Relaxed structures from a DFT study of these cases:
- a 2-atom In cluster on Mo(110)
- a single In adatom on Mo(110)
- a 3-atom In cluster on Mo(110)
- a 4-atom In cluster on Mo(110)
- a 5-atom In cluster on Mo(110)
- a 6-atom In cluster on Mo(110)

They can include metastable forms and reference structures, such as a clean host or a free molecule. Learned potentials proposed many of the starting structures, and made any amorphous part.

A slab (In5Mo96), relaxed in PBEsol with the first 48 atoms held:
101
Lattice="10.8412 -7.6659 0 7.2275 10.2212 0 0 0 25.0901" pbc="T T F"
Mo 7.227 -5.111 1.991
Mo 9.938 -5.111 1.991
Mo 3.614 -2.555 1.991
Mo 6.324 -2.555 1.991
Mo 9.034 -2.555 1.991
Mo 11.745 -2.555 1.991
Mo 0 0 1.991
Mo 2.71 0 1.991
Mo 5.42 0 1.991
Mo 8.13 0 1.991
Mo 10.841 0 1.991
Mo 13.552 0 1.991
Mo 1.807 2.555 1.991
Mo 4.517 2.555 1.991
Mo 7.227 2.555 1.991
Mo 9.937 2.555 1.991
Mo 12.649 2.555 1.991
Mo 15.359 2.555 1.991
Mo 3.614 5.111 1.991
Mo 6.324 5.111 1.991
Mo 9.035 5.111 1.991
Mo 11.745 5.111 1.991
Mo 5.42 7.666 1.991
Mo 8.13 7.666 1.991
Mo 9.034 -6.388 4.205
Mo 5.42 -3.833 4.205
Mo 8.13 -3.833 4.205
Mo 10.841 -3.833 4.205
Mo 1.807 -1.277 4.205
Mo 4.517 -1.277 4.205
Mo 7.227 -1.278 4.205
Mo 9.938 -1.278 4.205
Mo 12.649 -1.277 4.205
Mo 0.903 1.277 4.205
Mo 3.614 1.277 4.205
Mo 6.324 1.277 4.205
Mo 9.034 1.277 4.205
Mo 11.745 1.277 4.205
Mo 14.455 1.277 4.205
Mo 2.71 3.833 4.205
Mo 5.42 3.833 4.205
Mo 8.13 3.833 4.205
Mo 10.841 3.833 4.205
Mo 13.552 3.833 4.205
Mo 4.517 6.388 4.205
Mo 7.227 6.388 4.205
Mo 9.938 6.388 4.205
Mo 6.324 8.944 4.205
Mo 7.229 -5.105 6.42
Mo 9.941 -5.108 6.407
Mo 6.325 -2.558 6.437
Mo 9.034 -2.551 6.417
Mo 11.755 -2.543 6.402
Mo 2.71 0.002 6.43
Mo 5.418 -0.003 6.416
Mo 8.126 -0.001 6.422
Mo 10.826 -0.009 6.406
Mo 13.543 -0.007 6.411
Mo 16.255 -0.004 6.424
Mo 4.516 2.55 6.42
Mo 15.365 2.55 6.407
Mo 1.814 2.561 6.412
Mo 7.227 2.558 6.415
Mo 9.935 2.561 6.425
Mo 12.644 2.55 6.403
Mo 3.621 5.11 6.427
Mo 6.329 5.114 6.425
Mo 9.043 5.108 6.421
Mo 11.742 5.116 6.425
Mo 8.132 7.667 6.434
Mo 10.841 7.664 6.427
Mo 7.231 10.216 6.434
Mo 10.867 -3.783 8.525
Mo 4.519 -1.272 8.542
Mo 9.926 -1.26 8.539
Mo 12.649 -1.286 8.528
Mo 3.622 1.275 8.547
Mo 6.322 1.281 8.535
Mo 9.018 1.286 8.548
Mo 11.709 1.259 8.549
Mo 2.731 3.824 8.547
Mo 5.423 3.828 8.545
Mo 8.135 3.831 8.537
Mo 13.555 3.832 8.511
Mo 16.247 3.808 8.533
Mo 7.235 6.377 8.548
Mo 9.959 6.38 8.55
Mo 11.769 -6.338 8.591
Mo 5.426 -3.816 8.6
Mo 8.168 -3.795 8.606
Mo 1.818 -1.287 8.597
Mo 7.226 -1.269 8.551
Mo 14.411 1.224 8.569
Mo 17.13 1.23 8.593
Mo 10.829 3.831 8.597
Mo 4.532 6.375 8.553
In 10.073 -5.031 10.874
In 0.396 -0.209 10.939
In 12.591 2.469 10.889
In 14.273 5.188 10.922
In 15.526 2.255 10.984

A slab (In5Mo96), relaxed in RPBE with the first 48 atoms held:
101
Lattice="10.9981 -7.7769 0 7.3321 10.3691 0 0 0 25.4533" pbc="T T F"
Mo 7.332 -5.185 2.02
Mo 10.081 -5.185 2.02
Mo 3.667 -2.592 2.02
Mo 6.416 -2.592 2.02
Mo 9.165 -2.592 2.02
Mo 11.915 -2.592 2.02
Mo 0 0 2.02
Mo 2.749 0 2.02
Mo 5.499 0 2.02
Mo 8.248 0 2.02
Mo 10.998 0 2.02
Mo 13.748 0 2.02
Mo 1.833 2.592 2.02
Mo 4.583 2.592 2.02
Mo 7.332 2.592 2.02
Mo 10.081 2.592 2.02
Mo 12.832 2.592 2.02
Mo 15.581 2.592 2.02
Mo 3.667 5.185 2.02
Mo 6.416 5.185 2.02
Mo 9.165 5.185 2.02
Mo 11.915 5.185 2.02
Mo 5.499 7.777 2.02
Mo 8.248 7.777 2.02
Mo 9.165 -6.481 4.265
Mo 5.499 -3.889 4.265
Mo 8.248 -3.889 4.265
Mo 10.998 -3.889 4.265
Mo 1.833 -1.296 4.265
Mo 4.583 -1.296 4.265
Mo 7.332 -1.296 4.265
Mo 10.081 -1.296 4.265
Mo 12.832 -1.296 4.265
Mo 0.916 1.296 4.265
Mo 3.667 1.296 4.265
Mo 6.416 1.296 4.265
Mo 9.165 1.296 4.265
Mo 11.915 1.296 4.265
Mo 14.664 1.296 4.265
Mo 2.749 3.889 4.265
Mo 5.499 3.889 4.265
Mo 8.248 3.889 4.265
Mo 10.998 3.889 4.265
Mo 13.748 3.889 4.265
Mo 4.583 6.48 4.265
Mo 7.332 6.48 4.265
Mo 10.081 6.48 4.265
Mo 6.416 9.073 4.265
Mo 7.334 -5.184 6.526
Mo 10.083 -5.186 6.536
Mo 3.666 -2.59 6.526
Mo 6.416 -2.592 6.533
Mo 9.165 -2.595 6.526
Mo 11.917 -2.584 6.511
Mo 0.004 0.006 6.51
Mo 2.748 0.001 6.536
Mo 5.497 0 6.526
Mo 8.244 -0.007 6.516
Mo 10.994 -0.002 6.516
Mo 13.738 0.007 6.519
Mo 1.829 2.586 6.51
Mo 4.59 2.598 6.511
Mo 7.332 2.588 6.516
Mo 10.082 2.592 6.518
Mo 12.832 2.597 6.516
Mo 15.573 2.587 6.511
Mo 3.674 5.196 6.485
Mo 6.425 5.178 6.519
Mo 9.169 5.187 6.516
Mo 11.919 5.191 6.516
Mo 5.491 7.766 6.485
Mo 8.246 7.768 6.511
Mo 2.799 3.958 8.626
Mo 4.582 6.481 8.623
Mo 6.366 9.003 8.626
Mo 5.502 -3.884 8.67
Mo 8.265 -3.901 8.74
Mo 11.039 -3.845 8.705
Mo 4.566 -1.284 8.739
Mo 7.329 -1.3 8.67
Mo 10.076 -1.292 8.67
Mo 12.81 -1.283 8.669
Mo 3.693 1.35 8.705
Mo 6.421 1.293 8.67
Mo 9.165 1.296 8.656
Mo 11.91 1.299 8.672
Mo 14.645 1.312 8.669
Mo 16.47 3.835 8.705
Mo 5.518 3.873 8.669
Mo 8.253 3.885 8.672
Mo 10.998 3.888 8.656
Mo 13.742 3.892 8.67
Mo 7.353 6.468 8.669
Mo 10.087 6.476 8.67
Mo 9.124 9.029 8.705
Mo 0.917 1.296 8.761
In 9.861 -5.028 11.13
In 13.095 -4.809 11.1
In 2.975 -0.159 11.13
In 18.064 2.218 11.099
In 0.926 1.29 13.365

A slab (In5Mo96), relaxed in PBEsol with the first 48 atoms held:
101
Lattice="10.8412 -7.6659 0 7.2275 10.2212 0 0 0 25.0901" pbc="T T F"
Mo 7.227 -5.111 1.991
Mo 9.938 -5.111 1.991
Mo 3.614 -2.555 1.991
Mo 6.324 -2.555 1.991
Mo 9.034 -2.555 1.991
Mo 11.745 -2.555 1.991
Mo 0 0 1.991
Mo 2.71 0 1.991
Mo 5.42 0 1.991
Mo 8.13 0 1.991
Mo 10.841 0 1.991
Mo 13.552 0 1.991
Mo 1.807 2.555 1.991
Mo 4.517 2.555 1.991
Mo 7.227 2.555 1.991
Mo 9.937 2.555 1.991
Mo 12.649 2.555 1.991
Mo 15.359 2.555 1.991
Mo 3.614 5.111 1.991
Mo 6.324 5.111 1.991
Mo 9.035 5.111 1.991
Mo 11.745 5.111 1.991
Mo 5.42 7.666 1.991
Mo 8.13 7.666 1.991
Mo 9.034 -6.388 4.205
Mo 5.42 -3.833 4.205
Mo 8.13 -3.833 4.205
Mo 10.841 -3.833 4.205
Mo 1.807 -1.277 4.205
Mo 4.517 -1.277 4.205
Mo 7.227 -1.278 4.205
Mo 9.938 -1.278 4.205
Mo 12.649 -1.277 4.205
Mo 0.903 1.277 4.205
Mo 3.614 1.277 4.205
Mo 6.324 1.277 4.205
Mo 9.034 1.277 4.205
Mo 11.745 1.277 4.205
Mo 14.455 1.277 4.205
Mo 2.71 3.833 4.205
Mo 5.42 3.833 4.205
Mo 8.13 3.833 4.205
Mo 10.841 3.833 4.205
Mo 13.552 3.833 4.205
Mo 4.517 6.388 4.205
Mo 7.227 6.388 4.205
Mo 9.938 6.388 4.205
Mo 6.324 8.944 4.205
Mo 7.231 -5.108 6.431
Mo 9.94 -5.112 6.443
Mo 3.615 -2.552 6.431
Mo 6.324 -2.555 6.438
Mo 9.033 -2.559 6.431
Mo 11.746 -2.546 6.412
Mo 0.003 0.005 6.411
Mo 2.708 0.002 6.443
Mo 5.418 -0.002 6.431
Mo 8.126 -0.007 6.418
Mo 10.836 -0.002 6.419
Mo 13.541 0.008 6.424
Mo 7.227 2.55 6.419
Mo 1.803 2.55 6.411
Mo 4.525 2.559 6.412
Mo 9.938 2.555 6.419
Mo 12.649 2.561 6.419
Mo 15.35 2.551 6.412
Mo 3.623 5.123 6.384
Mo 6.335 5.103 6.424
Mo 9.04 5.113 6.419
Mo 11.749 5.118 6.418
Mo 5.412 7.653 6.383
Mo 8.13 7.657 6.413
Mo 5.424 -3.829 8.548
Mo 7.224 -1.282 8.548
Mo 12.625 -1.26 8.549
Mo 9.034 1.277 8.533
Mo 11.74 1.281 8.548
Mo 14.431 1.293 8.549
Mo 5.444 3.817 8.549
Mo 8.135 3.83 8.549
Mo 10.842 3.834 8.533
Mo 2.768 3.914 8.488
Mo 4.517 6.388 8.5
Mo 7.25 6.371 8.549
Mo 6.267 8.862 8.488
Mo 8.146 -3.844 8.626
Mo 10.879 -3.781 8.579
Mo 4.502 -1.267 8.626
Mo 9.931 -1.272 8.551
Mo 0.904 1.278 8.643
Mo 3.649 1.331 8.579
Mo 6.332 1.274 8.551
Mo 13.543 3.837 8.551
Mo 16.226 3.78 8.579
Mo 9.944 6.382 8.551
Mo 8.996 8.892 8.579
In 9.766 -4.99 10.916
In 12.915 -4.727 10.884
In 2.883 -0.122 10.915
In 17.796 2.175 10.884
In 0.91 1.272 12.934

A slab (In6Mo96), relaxed in r2SCAN+rVV10 with the first 48 atoms held:
102
Lattice="10.8887 -7.6995 0 7.2591 10.266 0 0 0 25.2" pbc="T T F"
Mo 7.259 -5.133 2
Mo 9.981 -5.133 2
Mo 3.63 -2.566 2
Mo 6.352 -2.566 2
Mo 9.074 -2.566 2
Mo 11.796 -2.566 2
Mo 0 0 2
Mo 2.722 0 2
Mo 5.444 0 2
Mo 8.166 0 2
Mo 10.889 0 2
Mo 13.611 0 2
Mo 1.815 2.566 2
Mo 4.537 2.566 2
Mo 7.259 2.566 2
Mo 9.981 2.566 2
Mo 12.704 2.566 2
Mo 15.426 2.566 2
Mo 3.63 5.133 2
Mo 6.352 5.133 2
Mo 9.074 5.133 2
Mo 11.796 5.133 2
Mo 5.444 7.7 2
Mo 8.166 7.7 2
Mo 9.074 -6.416 4.223
Mo 5.444 -3.85 4.223
Mo 8.166 -3.85 4.223
Mo 10.889 -3.85 4.223
Mo 1.815 -1.283 4.223
Mo 4.537 -1.283 4.223
Mo 7.259 -1.283 4.223
Mo 9.981 -1.283 4.223
Mo 12.704 -1.283 4.223
Mo 0.907 1.283 4.223
Mo 3.63 1.283 4.223
Mo 6.352 1.283 4.223
Mo 9.074 1.283 4.223
Mo 11.796 1.283 4.223
Mo 14.518 1.283 4.223
Mo 2.722 3.85 4.223
Mo 5.444 3.85 4.223
Mo 8.166 3.85 4.223
Mo 10.889 3.85 4.223
Mo 13.611 3.85 4.223
Mo 4.537 6.416 4.223
Mo 7.259 6.416 4.223
Mo 9.981 6.416 4.223
Mo 6.352 8.983 4.223
Mo 9.976 -5.135 6.445
Mo 2.728 -0.009 6.436
Mo 13.612 0.009 6.444
Mo 1.814 2.567 6.43
Mo 9.979 2.563 6.446
Mo 12.699 2.568 6.448
Mo 3.631 5.136 6.443
Mo 11.799 5.133 6.449
Mo 5.447 7.704 6.417
Mo 8.165 7.688 6.447
Mo 7.259 10.255 6.436
Mo 7.262 -5.132 6.459
Mo 6.348 -2.563 6.45
Mo 9.07 -2.564 6.462
Mo 11.79 -2.562 6.467
Mo 5.449 0 6.457
Mo 8.167 -0.001 6.457
Mo 10.89 0.001 6.463
Mo 4.545 2.573 6.451
Mo 7.256 2.568 6.469
Mo 15.42 2.574 6.461
Mo 6.359 5.135 6.451
Mo 9.076 5.128 6.453
Mo 10.889 7.697 6.463
Mo 0.909 1.277 8.549
Mo 8.162 -3.856 8.594
Mo 10.853 -3.886 8.618
Mo 13.584 -3.876 8.577
Mo 5.445 -3.848 8.581
Mo 4.543 -1.308 8.631
Mo 7.244 -1.267 8.591
Mo 9.967 -1.274 8.65
Mo 12.75 -1.235 8.648
Mo 3.619 1.284 8.576
Mo 6.362 1.287 8.641
Mo 9.079 1.285 8.584
Mo 11.788 1.297 8.589
Mo 14.492 1.311 8.59
Mo 17.215 1.254 8.584
Mo 8.184 3.845 8.594
Mo 10.892 3.849 8.584
Mo 13.604 3.847 8.594
Mo 16.312 3.851 8.636
Mo 7.284 6.403 8.592
Mo 9.995 6.399 8.592
Mo 4.579 6.459 8.559
Mo 9.055 8.942 8.643
Mo 5.465 3.904 8.663
In 14.562 -2.419 10.908
In 7.202 10.172 10.912
In 12.439 -5.119 11.029
In 11.498 -2.326 10.983
In 2.965 -0.187 11.013
In 4.706 2.432 10.989

A slab (In6Mo96), relaxed in r2SCAN+rVV10 with the first 48 atoms held:
102
Lattice="10.8887 -7.6995 0 7.2591 10.266 0 0 0 25.2" pbc="T T F"
Mo 7.259 -5.133 2
Mo 9.981 -5.133 2
Mo 3.63 -2.566 2
Mo 6.352 -2.566 2
Mo 9.074 -2.566 2
Mo 11.796 -2.566 2
Mo 0 0 2
Mo 2.722 0 2
Mo 5.444 0 2
Mo 8.166 0 2
Mo 10.889 0 2
Mo 13.611 0 2
Mo 1.815 2.566 2
Mo 4.537 2.566 2
Mo 7.259 2.566 2
Mo 9.981 2.566 2
Mo 12.704 2.566 2
Mo 15.426 2.566 2
Mo 3.63 5.133 2
Mo 6.352 5.133 2
Mo 9.074 5.133 2
Mo 11.796 5.133 2
Mo 5.444 7.7 2
Mo 8.166 7.7 2
Mo 9.074 -6.416 4.223
Mo 5.444 -3.85 4.223
Mo 8.166 -3.85 4.223
Mo 10.889 -3.85 4.223
Mo 1.815 -1.283 4.223
Mo 4.537 -1.283 4.223
Mo 7.259 -1.283 4.223
Mo 9.981 -1.283 4.223
Mo 12.704 -1.283 4.223
Mo 0.907 1.283 4.223
Mo 3.63 1.283 4.223
Mo 6.352 1.283 4.223
Mo 9.074 1.283 4.223
Mo 11.796 1.283 4.223
Mo 14.518 1.283 4.223
Mo 2.722 3.85 4.223
Mo 5.444 3.85 4.223
Mo 8.166 3.85 4.223
Mo 10.889 3.85 4.223
Mo 13.611 3.85 4.223
Mo 4.537 6.416 4.223
Mo 7.259 6.416 4.223
Mo 9.981 6.416 4.223
Mo 6.352 8.983 4.223
Mo 6.356 -2.569 6.443
Mo 14.508 -2.565 6.437
Mo 0.011 0.009 6.446
Mo 2.728 -0.004 6.421
Mo 16.328 0.009 6.437
Mo 1.81 2.554 6.446
Mo 4.535 2.562 6.44
Mo 6.35 5.134 6.44
Mo 8.17 7.702 6.44
Mo 9.976 -5.129 6.458
Mo 9.075 -2.562 6.455
Mo 11.793 -2.576 6.454
Mo 5.452 -0.001 6.458
Mo 8.161 0.006 6.453
Mo 10.885 -0.001 6.46
Mo 13.606 0.004 6.468
Mo 7.266 2.567 6.458
Mo 9.979 2.568 6.451
Mo 12.703 2.57 6.46
Mo 15.434 2.573 6.454
Mo 9.076 5.127 6.458
Mo 11.789 5.136 6.453
Mo 14.515 5.13 6.455
Mo 10.892 7.692 6.458
Mo 9.055 -6.399 8.592
Mo 11.787 -6.41 8.584
Mo 5.448 -3.846 8.583
Mo 8.163 -3.847 8.595
Mo 10.867 -3.838 8.593
Mo 1.849 -1.266 8.594
Mo 4.566 -1.304 8.591
Mo 7.258 -1.288 8.583
Mo 9.971 -1.276 8.588
Mo 12.674 -1.328 8.64
Mo 15.424 -1.282 8.601
Mo 3.625 1.245 8.593
Mo 6.351 1.264 8.646
Mo 9.056 1.289 8.595
Mo 11.766 1.305 8.626
Mo 14.551 1.326 8.64
Mo 2.695 3.791 8.615
Mo 8.183 3.838 8.629
Mo 5.452 3.869 8.563
Mo 10.877 3.865 8.595
Mo 13.6 3.857 8.588
Mo 7.243 6.402 8.563
Mo 9.999 6.424 8.646
Mo 6.398 9.028 8.615
In 4.473 2.514 10.931
In 8.194 7.775 10.932
In 14.143 -2.478 11.02
In 13.157 0.321 11.003
In 16.124 0.325 11.021
In 6.382 5.111 10.981

A slab (In6Mo96), relaxed in r2SCAN+rVV10 with the first 48 atoms held:
102
Lattice="10.8887 -7.6995 0 7.2591 10.266 0 0 0 25.2" pbc="T T F"
Mo 7.259 -5.133 2
Mo 9.981 -5.133 2
Mo 3.63 -2.566 2
Mo 6.352 -2.566 2
Mo 9.074 -2.566 2
Mo 11.796 -2.566 2
Mo 0 0 2
Mo 2.722 0 2
Mo 5.444 0 2
Mo 8.166 0 2
Mo 10.889 0 2
Mo 13.611 0 2
Mo 1.815 2.566 2
Mo 4.537 2.566 2
Mo 7.259 2.566 2
Mo 9.981 2.566 2
Mo 12.704 2.566 2
Mo 15.426 2.566 2
Mo 3.63 5.133 2
Mo 6.352 5.133 2
Mo 9.074 5.133 2
Mo 11.796 5.133 2
Mo 5.444 7.7 2
Mo 8.166 7.7 2
Mo 9.074 -6.416 4.223
Mo 5.444 -3.85 4.223
Mo 8.166 -3.85 4.223
Mo 10.889 -3.85 4.223
Mo 1.815 -1.283 4.223
Mo 4.537 -1.283 4.223
Mo 7.259 -1.283 4.223
Mo 9.981 -1.283 4.223
Mo 12.704 -1.283 4.223
Mo 0.907 1.283 4.223
Mo 3.63 1.283 4.223
Mo 6.352 1.283 4.223
Mo 9.074 1.283 4.223
Mo 11.796 1.283 4.223
Mo 14.518 1.283 4.223
Mo 2.722 3.85 4.223
Mo 5.444 3.85 4.223
Mo 8.166 3.85 4.223
Mo 10.889 3.85 4.223
Mo 13.611 3.85 4.223
Mo 4.537 6.416 4.223
Mo 7.259 6.416 4.223
Mo 9.981 6.416 4.223
Mo 6.352 8.983 4.223
Mo 6.356 -2.56 6.442
Mo 10.898 0.005 6.446
Mo 13.615 0.005 6.436
Mo 7.26 2.572 6.448
Mo 9.989 2.578 6.417
Mo 3.636 5.129 6.448
Mo 6.348 5.129 6.448
Mo 11.785 5.12 6.414
Mo 14.511 5.118 6.438
Mo 10.881 7.696 6.444
Mo 9.979 -5.123 6.465
Mo 9.066 -2.562 6.468
Mo 11.791 -2.572 6.46
Mo 0.005 0.006 6.456
Mo 2.725 0.002 6.458
Mo 5.446 0 6.477
Mo 8.168 -0.008 6.45
Mo 1.817 2.566 6.472
Mo 4.534 2.568 6.465
Mo 12.71 2.56 6.453
Mo 15.432 2.57 6.452
Mo 9.063 5.139 6.454
Mo 5.447 7.699 6.454
Mo 8.167 7.702 6.451
Mo 9.132 1.358 8.541
Mo 10.884 3.846 8.549
Mo 12.643 6.339 8.533
Mo 8.12 -3.903 8.615
Mo 10.828 -3.897 8.649
Mo 4.505 -1.342 8.622
Mo 10.03 -1.214 8.648
Mo 12.734 -1.234 8.581
Mo 0.916 1.274 8.595
Mo 6.399 1.337 8.629
Mo 11.81 1.282 8.605
Mo 14.519 1.277 8.582
Mo 13.631 3.84 8.593
Mo 16.335 3.833 8.595
Mo 5.434 3.854 8.593
Mo 8.151 3.866 8.591
Mo 4.551 6.409 8.582
Mo 7.255 6.42 8.592
Mo 9.962 6.428 8.591
Mo 6.354 8.982 8.585
Mo 9.066 8.982 8.591
Mo 7.259 -1.291 8.7
Mo 3.64 1.273 8.67
Mo 2.72 3.845 8.65
In 12.043 -2.59 10.906
In 8.428 0.387 10.943
In 6.021 -2.983 10.967
In 9.088 -2.696 10.993
In 5.23 0.144 10.953
In 7.102 -1.187 12.981

A slab (In6Mo96), relaxed in r2SCAN+rVV10 with the first 48 atoms held:
102
Lattice="10.8887 -7.6995 0 7.2591 10.266 0 0 0 25.2" pbc="T T F"
Mo 7.259 -5.133 2
Mo 9.981 -5.133 2
Mo 3.63 -2.566 2
Mo 6.352 -2.566 2
Mo 9.074 -2.566 2
Mo 11.796 -2.566 2
Mo 0 0 2
Mo 2.722 0 2
Mo 5.444 0 2
Mo 8.166 0 2
Mo 10.889 0 2
Mo 13.611 0 2
Mo 1.815 2.566 2
Mo 4.537 2.566 2
Mo 7.259 2.566 2
Mo 9.981 2.566 2
Mo 12.704 2.566 2
Mo 15.426 2.566 2
Mo 3.63 5.133 2
Mo 6.352 5.133 2
Mo 9.074 5.133 2
Mo 11.796 5.133 2
Mo 5.444 7.7 2
Mo 8.166 7.7 2
Mo 9.074 -6.416 4.223
Mo 5.444 -3.85 4.223
Mo 8.166 -3.85 4.223
Mo 10.889 -3.85 4.223
Mo 1.815 -1.283 4.223
Mo 4.537 -1.283 4.223
Mo 7.259 -1.283 4.223
Mo 9.981 -1.283 4.223
Mo 12.704 -1.283 4.223
Mo 0.907 1.283 4.223
Mo 3.63 1.283 4.223
Mo 6.352 1.283 4.223
Mo 9.074 1.283 4.223
Mo 11.796 1.283 4.223
Mo 14.518 1.283 4.223
Mo 2.722 3.85 4.223
Mo 5.444 3.85 4.223
Mo 8.166 3.85 4.223
Mo 10.889 3.85 4.223
Mo 13.611 3.85 4.223
Mo 4.537 6.416 4.223
Mo 7.259 6.416 4.223
Mo 9.981 6.416 4.223
Mo 6.352 8.983 4.223
Mo 9.982 -5.127 6.437
Mo 12.706 -5.123 6.433
Mo 11.791 -2.549 6.437
Mo 0.006 -0.004 6.444
Mo 8.163 0 6.448
Mo 13.604 -0.002 6.449
Mo 3.619 5.117 6.423
Mo 6.348 5.12 6.445
Mo 5.448 7.703 6.445
Mo 6.354 -2.575 6.453
Mo 9.066 -2.561 6.454
Mo 2.725 0.009 6.455
Mo 5.444 -0.006 6.456
Mo 10.887 0.005 6.452
Mo 4.546 2.558 6.455
Mo 7.263 2.567 6.452
Mo 9.985 2.572 6.45
Mo 12.707 2.568 6.468
Mo 15.425 2.562 6.462
Mo 9.076 5.13 6.457
Mo 11.796 5.135 6.462
Mo 14.51 5.136 6.454
Mo 8.169 7.694 6.466
Mo 10.892 7.695 6.461
Mo 15.376 -1.342 8.544
Mo 11.835 -6.322 8.594
Mo 8.165 -3.833 8.637
Mo 10.895 -3.798 8.582
Mo 4.549 -1.287 8.594
Mo 7.262 -1.287 8.582
Mo 9.961 -1.261 8.597
Mo 12.681 -1.269 8.582
Mo 1.858 -1.249 8.615
Mo 14.497 1.232 8.645
Mo 3.646 1.264 8.595
Mo 6.36 1.283 8.594
Mo 9.07 1.282 8.582
Mo 11.792 1.287 8.599
Mo 5.463 3.833 8.594
Mo 8.173 3.847 8.591
Mo 10.881 3.846 8.592
Mo 13.598 3.833 8.647
Mo 16.341 3.841 8.559
Mo 2.736 3.854 8.557
Mo 7.223 6.371 8.617
Mo 12.715 6.397 8.599
Mo 9.99 6.411 8.66
Mo 6.368 8.995 8.688
In 10.037 -5.06 10.92
In 5.279 7.299 10.945
In 0.723 0.102 11.025
In 15.338 2.686 10.968
In 8.399 7.436 10.976
In 17.18 1.367 13.059

A slab (In6Mo96), relaxed in RPBE with the first 48 atoms held:
102
Lattice="10.9981 -7.7769 0 7.3321 10.3691 0 0 0 25.4533" pbc="T T F"
Mo 7.332 -5.185 2.02
Mo 10.081 -5.185 2.02
Mo 3.667 -2.592 2.02
Mo 6.416 -2.592 2.02
Mo 9.165 -2.592 2.02
Mo 11.915 -2.592 2.02
Mo 0 0 2.02
Mo 2.749 0 2.02
Mo 5.499 0 2.02
Mo 8.248 0 2.02
Mo 10.998 0 2.02
Mo 13.748 0 2.02
Mo 1.833 2.592 2.02
Mo 4.583 2.592 2.02
Mo 7.332 2.592 2.02
Mo 10.081 2.592 2.02
Mo 12.832 2.592 2.02
Mo 15.581 2.592 2.02
Mo 3.667 5.185 2.02
Mo 6.416 5.185 2.02
Mo 9.165 5.185 2.02
Mo 11.915 5.185 2.02
Mo 5.499 7.777 2.02
Mo 8.248 7.777 2.02
Mo 9.165 -6.481 4.265
Mo 5.499 -3.889 4.265
Mo 8.248 -3.889 4.265
Mo 10.998 -3.889 4.265
Mo 1.833 -1.296 4.265
Mo 4.583 -1.296 4.265
Mo 7.332 -1.296 4.265
Mo 10.081 -1.296 4.265
Mo 12.832 -1.296 4.265
Mo 0.916 1.296 4.265
Mo 3.667 1.296 4.265
Mo 6.416 1.296 4.265
Mo 9.165 1.296 4.265
Mo 11.915 1.296 4.265
Mo 14.664 1.296 4.265
Mo 2.749 3.889 4.265
Mo 5.499 3.889 4.265
Mo 8.248 3.889 4.265
Mo 10.998 3.889 4.265
Mo 13.748 3.889 4.265
Mo 4.583 6.48 4.265
Mo 7.332 6.48 4.265
Mo 10.081 6.48 4.265
Mo 6.416 9.073 4.265
Mo 7.336 -5.184 6.523
Mo 10.081 -5.188 6.513
Mo 6.413 -2.589 6.516
Mo 9.163 -2.592 6.526
Mo 11.912 -2.591 6.533
Mo 2.753 -0.006 6.506
Mo 5.502 0.001 6.521
Mo 8.249 -0.001 6.521
Mo 11 0.001 6.526
Mo 13.749 0.008 6.509
Mo 1.833 2.592 6.504
Mo 4.586 2.598 6.519
Mo 7.328 2.596 6.531
Mo 10.08 2.589 6.512
Mo 12.827 2.592 6.514
Mo 15.575 2.598 6.524
Mo 3.667 5.186 6.51
Mo 6.422 5.186 6.515
Mo 9.165 5.181 6.519
Mo 11.917 5.185 6.515
Mo 5.5 7.781 6.485
Mo 8.246 7.766 6.511
Mo 10.996 7.775 6.526
Mo 7.334 10.36 6.503
Mo 4.616 6.516 8.647
Mo 5.499 -3.886 8.658
Mo 8.248 -3.895 8.671
Mo 10.969 -3.922 8.698
Mo 13.727 -3.91 8.677
Mo 4.589 -1.316 8.704
Mo 7.32 -1.282 8.668
Mo 10.069 -1.288 8.718
Mo 12.873 -1.256 8.719
Mo 0.918 1.284 8.654
Mo 3.657 1.296 8.669
Mo 6.423 1.298 8.713
Mo 9.168 1.299 8.661
Mo 11.908 1.304 8.668
Mo 14.64 1.319 8.669
Mo 17.391 1.273 8.664
Mo 5.514 3.938 8.732
Mo 8.26 3.883 8.671
Mo 11.001 3.888 8.657
Mo 13.744 3.887 8.671
Mo 16.482 3.892 8.704
Mo 7.353 6.47 8.668
Mo 10.093 6.47 8.67
Mo 9.147 9.041 8.716
In 14.724 -2.41 11.087
In 7.237 10.23 11.099
In 12.571 -5.164 11.192
In 11.534 -2.276 11.158
In 3.052 -0.273 11.189
In 4.859 2.424 11.16
